Relaxed surfaces of Pd3Au3Zn2Al4 (P4/mmm)

Miller indices refer to the conventional cell with roughly a = 4.4 Å, c = 18.6 Å. A slab's termination, or an adsorbate's site, needn't be the most stable one. Unless it was free, the lattice is the bulk crystal's, which may come from another functional.

A (100) slab (24 Al, 18 Au, 18 Pd and 12 Zn atoms), relaxed in r2SCAN with the first 24 atoms held:
72
Lattice="4.4027 0 0 0 18.4961 0 0 0 25.2868" pbc="T T F"
Pd 0 0 11.543
Zn 2.201 1.506 11.543
Au 0 3.082 11.543
Al 2.201 4.576 11.543
Pd 0 6.164 11.543
Al 2.201 7.695 11.543
Au 0 9.248 11.543
Al 2.201 10.801 11.543
Pd 0 12.332 11.543
Al 2.201 13.92 11.543
Au 0 15.415 11.543
Zn 2.201 16.99 11.543
Au 2.201 0 13.744
Zn 0 1.506 13.744
Pd 2.201 3.17 13.744
Al 0 4.576 13.744
Au 2.201 6.163 13.744
Al 0 7.695 13.744
Pd 2.201 9.248 13.744
Al 0 10.801 13.744
Au 2.201 12.333 13.744
Al 0 13.92 13.744
Pd 2.201 15.326 13.744
Zn 0 16.99 13.744
Zn 2.201 1.513 7.078
Au 0 3.104 7.138
Al 2.201 4.605 7.104
Al 2.201 7.691 7.068
Au 0 9.248 7.095
Al 2.201 10.805 7.068
Al 2.201 13.891 7.104
Au 0 15.392 7.138
Zn 2.201 16.984 7.078
Pd 0 6.164 7.238
Pd 0 12.332 7.238
Pd 0 0 7.297
Au 2.201 0 9.336
Zn 0 1.555 9.338
Al 0 4.595 9.294
Al 0 7.72 9.266
Al 0 10.777 9.266
Al 0 13.901 9.294
Zn 0 16.941 9.338
Pd 2.201 3.186 9.424
Au 2.201 6.182 9.375
Pd 2.201 9.248 9.439
Au 2.201 12.314 9.375
Pd 2.201 15.31 9.424
Pd 0 6.179 15.83
Pd 0 12.317 15.83
Pd 0 0 15.88
Au 0 3.106 15.939
Au 0 9.248 15.918
Au 0 15.39 15.939
Zn 2.201 1.518 15.951
Al 2.201 4.627 15.99
Al 2.201 7.679 16.021
Al 2.201 10.817 16.021
Al 2.201 13.869 15.99
Zn 2.201 16.978 15.951
Pd 2.201 3.177 18.022
Pd 2.201 9.248 18.046
Pd 2.201 15.319 18.022
Au 2.201 0 18.128
Zn 0 1.516 18.171
Al 0 4.614 18.204
Au 2.201 6.172 18.2
Al 0 7.695 18.205
Al 0 10.801 18.205
Au 2.201 12.325 18.2
Al 0 13.882 18.204
Zn 0 16.98 18.171

A (116) slab (40 Al, 30 Au, 30 Pd and 20 Zn atoms), relaxed in r2SCAN:
120
Lattice="6.2264 0 0 0 26.2872 0 0 0 23.1657" pbc="T T F"
Zn 1.59 15.11 7.123
Zn 4.637 15.11 7.123
Al 1.559 19.518 7.125
Al 4.668 19.518 7.125
Au 3.113 21.704 7.138
Al 1.574 23.909 7.125
Al 4.653 23.909 7.125
Au 3.113 26.094 7.129
Al 1.571 1.999 7.174
Al 4.655 1.999 7.174
Au 3.113 4.17 7.211
Al 1.567 6.376 7.246
Al 4.66 6.376 7.246
Au 3.113 8.509 7.209
Zn 1.576 10.729 7.189
Zn 4.65 10.729 7.189
Au 3.113 12.934 7.171
Au 3.113 17.37 7.161
Pd 0 8.465 7.347
Pd 0 12.945 7.33
Pd 0 17.392 7.314
Pd 0 21.724 7.293
Pd 0 26.094 7.297
Pd 0 4.159 7.354
Zn 1.573 12.914 9.332
Zn 4.653 12.914 9.332
Al 1.576 17.359 9.299
Al 4.651 17.359 9.299
Al 1.581 21.733 9.313
Al 4.645 21.733 9.313
Al 1.583 26.095 9.325
Al 4.643 26.095 9.325
Au 0 1.956 9.434
Al 1.572 4.165 9.407
Al 4.655 4.165 9.407
Au 0 6.3 9.441
Zn 1.578 8.516 9.41
Zn 4.648 8.516 9.41
Au 0 10.704 9.36
Au 0 15.183 9.352
Au 0 19.567 9.418
Au 0 23.919 9.38
Pd 3.113 6.249 9.501
Pd 3.113 10.71 9.484
Pd 3.113 15.256 9.511
Pd 3.113 19.558 9.53
Pd 3.113 23.909 9.501
Pd 3.113 1.985 9.556
Zn 1.521 10.773 11.537
Zn 4.705 10.773 11.537
Au 3.113 12.989 11.509
Al 1.529 15.146 11.529
Al 4.698 15.146 11.529
Pd 0 17.351 11.514
Al 1.529 2.034 11.637
Al 4.698 2.034 11.637
Pd 0 4.123 11.601
Zn 1.521 6.407 11.629
Zn 4.705 6.407 11.629
Pd 0 8.59 11.583
Au 3.113 8.59 11.583
Pd 0 13.056 11.565
Au 3.113 17.366 11.574
Al 1.525 19.543 11.596
Al 4.701 19.543 11.596
Pd 0 21.733 11.583
Au 3.113 21.733 11.583
Al 1.525 23.924 11.569
Al 4.701 23.924 11.569
Au 3.113 26.101 11.592
Au 3.113 4.19 11.656
Pd 0 26.115 11.652
Pd 3.113 15.195 13.61
Pd 3.113 23.909 13.636
Pd 3.113 1.923 13.655
Pd 3.113 6.47 13.682
Au 0 10.88 13.724
Pd 3.113 10.931 13.665
Au 0 15.223 13.731
Pd 3.113 19.558 13.664
Au 0 23.899 13.748
Au 0 1.997 13.814
Zn 1.573 4.265 13.834
Zn 4.653 4.265 13.834
Au 0 6.476 13.806
Zn 1.578 8.664 13.756
Zn 4.648 8.664 13.756
Al 1.572 13.014 13.759
Al 4.655 13.014 13.759
Al 1.583 17.372 13.841
Al 4.643 17.372 13.841
Au 0 19.548 13.786
Al 1.581 21.734 13.853
Al 4.645 21.734 13.853
Al 1.576 26.107 13.867
Al 4.651 26.107 13.867
Pd 0 4.235 15.836
Pd 0 8.714 15.818
Pd 0 13.021 15.811
Al 1.567 10.804 15.92
Al 4.66 10.804 15.92
Pd 0 17.373 15.868
Pd 0 21.743 15.873
Pd 0 26.075 15.851
Zn 1.59 2.07 16.043
Zn 4.637 2.07 16.043
Au 3.113 4.246 15.995
Zn 1.576 6.451 15.977
Zn 4.65 6.451 15.977
Au 3.113 8.671 15.957
Au 3.113 13.01 15.955
Al 1.571 15.181 15.992
Al 4.655 15.181 15.992
Au 3.113 17.372 16.037
Al 1.574 19.558 16.041
Al 4.653 19.558 16.041
Au 3.113 21.763 16.028
Al 1.559 23.949 16.041
Al 4.668 23.949 16.041
Au 3.113 26.097 16.005

A (201) slab (40 Al, 30 Au, 30 Pd and 20 Zn atoms), relaxed in r2SCAN with the first 46 atoms held:
120
Lattice="4.4027 0 0 0 37.2533 0 0 0 25.2097" pbc="T T F"
Pd 2.201 8.403 10.597
Au 0 27.029 10.597
Al 0 9.945 10.78
Al 2.201 28.571 10.78
Au 2.201 11.466 10.962
Pd 0 30.092 10.961
Al 0 13.042 11.149
Al 2.201 31.668 11.149
Pd 2.201 14.438 11.315
Au 0 33.153 11.326
Zn 0 16.09 11.512
Zn 2.201 34.717 11.512
Au 2.201 17.586 11.69
Pd 0 36.213 11.69
Zn 2.201 0.455 11.868
Zn 0 19.082 11.868
Au 0 2.019 12.054
Pd 2.201 20.734 12.064
Al 2.201 3.504 12.231
Al 0 22.13 12.231
Pd 0 5.08 12.418
Au 2.201 23.706 12.418
Al 2.201 6.601 12.599
Al 0 25.227 12.599
Au 0 8.143 12.783
Pd 2.201 26.769 12.783
Al 2.201 9.684 12.966
Al 0 28.311 12.966
Pd 0 11.205 13.147
Au 2.201 29.833 13.147
Al 2.201 12.782 13.335
Al 0 31.408 13.335
Au 0 14.266 13.512
Pd 2.201 32.805 13.501
Zn 2.201 15.83 13.698
Zn 0 34.457 13.698
Pd 0 17.326 13.876
Au 2.201 35.952 13.876
Zn 0 0.195 14.054
Zn 2.201 18.821 14.054
Au 0 20.386 14.24
Pd 2.201 1.847 14.25
Al 0 3.243 14.417
Al 2.201 21.87 14.417
Au 2.201 4.819 14.604
Pd 0 23.447 14.604
Zn 0 16.866 7.371
Au 2.201 18.34 7.373
Zn 0 19.796 7.394
Zn 2.201 1.104 7.571
Pd 0 37.017 7.631
Au 0 2.668 7.701
Al 2.201 4.121 7.832
Pd 2.201 21.325 7.807
Al 0 22.757 7.817
Au 2.201 24.281 8.005
Pd 0 5.613 8.142
Al 2.201 7.154 8.156
Al 0 25.786 8.157
Au 0 8.69 8.371
Al 2.201 10.211 8.517
Pd 2.201 27.286 8.514
Al 0 28.815 8.513
Au 2.201 30.308 8.767
Pd 0 11.689 8.906
Al 2.201 13.244 8.892
Al 0 31.87 8.891
Au 0 14.689 8.964
Zn 0 34.827 9.119
Zn 2.201 16.248 9.178
Pd 2.201 33.23 9.205
Au 2.201 36.281 9.373
Pd 0 17.836 9.673
Zn 2.201 19.399 9.737
Zn 0 0.753 9.806
Au 0 20.943 9.875
Pd 2.201 2.41 9.992
Al 0 3.831 10.032
Al 2.201 22.463 10.018
Au 2.201 5.381 10.284
Pd 0 23.957 10.347
Al 0 6.913 10.351
Al 2.201 25.493 10.356
Pd 2.201 7.87 14.845
Al 2.201 24.942 14.833
Al 0 6.335 14.862
Au 0 26.508 14.918
Al 0 9.347 15.199
Al 2.201 28.025 15.206
Pd 0 29.567 15.196
Au 2.201 10.899 15.318
Al 0 12.473 15.508
Pd 2.201 13.894 15.501
Al 2.201 31.094 15.45
Au 0 32.748 15.785
Pd 0 35.78 15.95
Zn 0 15.687 16.133
Zn 2.201 34.29 16.095
Au 2.201 17.188 16.171
Zn 0 18.646 16.328
Pd 2.201 20.266 16.328
Zn 2.201 37.209 16.326
Au 0 1.531 16.439
Al 2.201 3.01 16.675
Pd 0 4.526 16.683
Al 0 21.63 16.674
Au 2.201 23.191 16.809
Al 2.201 6.06 17.039
Al 0 24.71 17.036
Pd 2.201 26.222 17.063
Au 0 7.583 17.216
Al 2.201 9.078 17.388
Pd 0 10.63 17.384
Al 0 27.706 17.395
Au 2.201 29.173 17.557
Al 0 30.739 17.632
Pd 2.201 32.053 17.605
Al 2.201 12.135 17.76
Au 0 13.574 17.836
Zn 2.201 15.076 17.776

A (101) slab (24 Al, 18 Au, 18 Pd and 12 Zn atoms), relaxed in r2SCAN with the first 26 atoms held:
72
Lattice="4.4027 0 0 0 19.0129 0 0 0 27.1093" pbc="T T F"
Pd 2.201 1.554 11.423
Pd 0 10.977 11.403
Al 0 2.923 11.749
Al 2.201 12.522 11.771
Au 2.201 4.466 12.116
Au 0 13.976 12.117
Al 0 5.957 12.471
Zn 2.201 15.509 12.482
Pd 2.201 7.467 12.831
Pd 0 16.974 12.831
Al 0 8.978 13.19
Zn 2.201 18.439 13.179
Au 0 0.959 13.544
Au 2.201 10.469 13.545
Al 2.201 2.413 13.89
Al 0 12.012 13.912
Pd 2.201 13.381 14.238
Pd 0 3.958 14.258
Al 2.201 5.447 14.613
Zn 0 14.999 14.623
Au 0 6.958 14.972
Au 2.201 16.464 14.972
Al 2.201 8.468 15.332
Zn 0 17.929 15.321
Pd 2.201 0.535 15.706
Pd 0 9.958 15.686
Pd 2.201 2.8 7.407
Al 0 4.106 7.547
Al 2.201 13.754 7.651
Au 2.201 5.643 7.793
Au 0 15.051 7.902
Al 0 7.065 8.123
Zn 2.201 16.603 8.104
Pd 2.201 8.484 8.642
Zn 2.201 0.423 8.652
Pd 0 17.959 8.686
Al 0 9.984 8.809
Au 2.201 11.476 9.004
Au 0 1.914 9.155
Al 0 12.951 9.502
Al 2.201 3.49 9.665
Pd 0 4.95 10.116
Pd 2.201 14.375 10.147
Al 2.201 6.494 10.276
Zn 0 15.997 10.368
Au 0 7.994 10.736
Au 2.201 17.528 10.655
Al 2.201 9.559 10.978
Zn 0 18.996 11.051
Al 0 1.872 16.076
Al 2.201 11.46 16.079
Au 2.201 3.441 16.351
Au 0 12.922 16.405
Zn 2.201 14.46 16.697
Al 0 4.919 16.815
Pd 2.201 6.464 16.975
Pd 0 15.971 16.97
Al 0 7.903 17.415
Zn 2.201 17.507 17.58
Au 2.201 9.521 17.941
Au 0 -0.001 17.997
Al 2.201 1.441 18.253
Pd 0 2.944 18.44
Al 0 10.99 18.41
Pd 2.201 12.409 18.419
Al 2.201 4.344 18.967
Zn 0 13.845 19.001
Au 2.201 15.278 19.17
Au 0 5.793 19.293
Zn 0 16.707 19.37
Al 2.201 7.303 19.554
Pd 0 8.66 19.656

A (100) slab (48 Al, 36 Au, 36 Pd and 24 Zn atoms), relaxed in r2SCAN:
144
Lattice="4.4027 0 0 0 36.9922 0 0 0 27.4881" pbc="T T F"
Al 2.201 7.651 7.22
Au 0 9.163 7.152
Al 2.201 10.68 7.163
Al 2.201 13.656 7.186
Zn 2.201 1.685 7.336
Au 0 3.235 7.294
Al 2.201 4.674 7.283
Pd 0 12.162 7.314
Au 0 15.138 7.323
Pd 0 6.164 7.366
Pd 0 0.367 7.517
Zn 2.201 16.667 7.499
Zn 0 17.233 8.984
Au 2.201 18.782 9.024
Zn 0 20.204 9.052
Al 0 23.168 9.119
Au 2.201 24.715 9.121
Al 0 26.232 9.15
Al 0 29.386 9.192
Au 2.201 30.876 9.192
Zn 0 35.336 9.15
Pd 2.201 21.772 9.256
Pd 2.201 27.808 9.335
Al 0 32.411 9.26
Au 2.201 36.811 9.315
Al 0 7.698 9.395
Al 0 10.655 9.369
Pd 2.201 33.799 9.419
Al 0 4.638 9.492
Au 2.201 12.143 9.523
Al 0 13.696 9.452
Pd 2.201 15.055 9.523
Zn 0 1.595 9.588
Au 2.201 6.191 9.599
Pd 2.201 9.187 9.646
Pd 2.201 3.239 9.656
Zn 2.201 17.098 11.243
Al 2.201 26.178 11.293
Au 0 15.521 11.409
Pd 0 18.531 11.37
Zn 2.201 20.042 11.366
Au 0 21.603 11.395
Al 2.201 23.107 11.351
Au 0 27.797 11.405
Al 2.201 29.398 11.355
Pd 0 24.657 11.494
Al 2.201 32.465 11.516
Au 0 33.946 11.531
Zn 2.201 1.4 11.621
Al 2.201 13.819 11.64
Pd 0 30.941 11.633
Zn 2.201 35.485 11.64
Pd 0 36.936 11.597
Au 0 3.08 11.725
Pd 0 6.194 11.739
Au 0 9.206 11.68
Pd 0 12.226 11.721
Al 2.201 4.609 11.769
Al 2.201 7.685 11.791
Al 2.201 10.73 11.758
Au 2.201 24.651 13.538
Pd 2.201 27.723 13.475
Pd 2.201 15.439 13.564
Au 2.201 18.488 13.562
Zn 0 19.969 13.602
Pd 2.201 21.598 13.637
Al 0 23.044 13.579
Al 0 26.204 13.571
Al 0 29.27 13.606
Au 2.201 30.855 13.64
Al 0 14.035 13.713
Zn 0 17.009 13.672
Au 2.201 12.359 13.848
Al 0 32.532 13.775
Zn 0 35.505 13.816
Zn 0 1.473 13.886
Pd 2.201 3.102 13.851
Al 0 4.548 13.909
Au 2.201 6.155 13.95
Al 0 7.708 13.917
Al 0 10.774 13.882
Pd 2.201 33.936 13.924
Au 2.201 36.984 13.926
Pd 2.201 9.227 14.013
Al 2.201 23.105 15.72
Pd 0 24.69 15.75
Al 2.201 26.182 15.697
Al 2.201 29.226 15.73
Zn 2.201 16.989 15.848
Au 0 21.576 15.763
Au 0 27.702 15.808
Pd 0 30.722 15.768
Al 2.201 32.316 15.848
Pd 0 12.445 15.855
Pd 0 18.44 15.891
Zn 2.201 19.897 15.867
Pd 0 6.161 15.994
Al 2.201 13.969 15.972
Au 0 15.45 15.957
Pd 0 0.035 16.118
Zn 2.201 1.546 16.122
Au 0 3.107 16.093
Al 2.201 4.611 16.137
Au 0 9.301 16.083
Al 2.201 10.902 16.133
Au 0 34.017 16.08
Al 2.201 7.682 16.195
Zn 2.201 35.594 16.245
Pd 2.201 21.735 17.832
Pd 2.201 27.683 17.842
Zn 0 20.091 17.9
Au 2.201 24.687 17.89
Al 0 23.134 17.996
Au 2.201 30.639 17.965
Al 0 32.192 18.036
Pd 2.201 33.551 17.965
Pd 2.201 15.303 18.069
Al 0 26.194 18.093
Al 0 29.151 18.119
Pd 2.201 3.276 18.232
Pd 2.201 9.312 18.153
Al 0 13.915 18.228
Au 2.201 18.315 18.173
Al 0 7.735 18.338
Al 0 10.89 18.296
Au 2.201 12.38 18.296
Zn 0 16.84 18.338
Zn 0 1.708 18.436
Al 0 4.672 18.369
Au 2.201 6.219 18.368
Au 2.201 0.286 18.464
Zn 0 35.73 18.504
Pd 0 18.864 19.972
Zn 2.201 35.164 19.989
Pd 0 24.66 20.122
Zn 2.201 20.181 20.152
Au 0 21.731 20.194
Al 2.201 23.17 20.206
Pd 0 30.659 20.174
Au 0 33.634 20.166
Al 2.201 26.147 20.268
Au 0 27.66 20.336
Al 2.201 29.176 20.325
Al 2.201 32.152 20.302
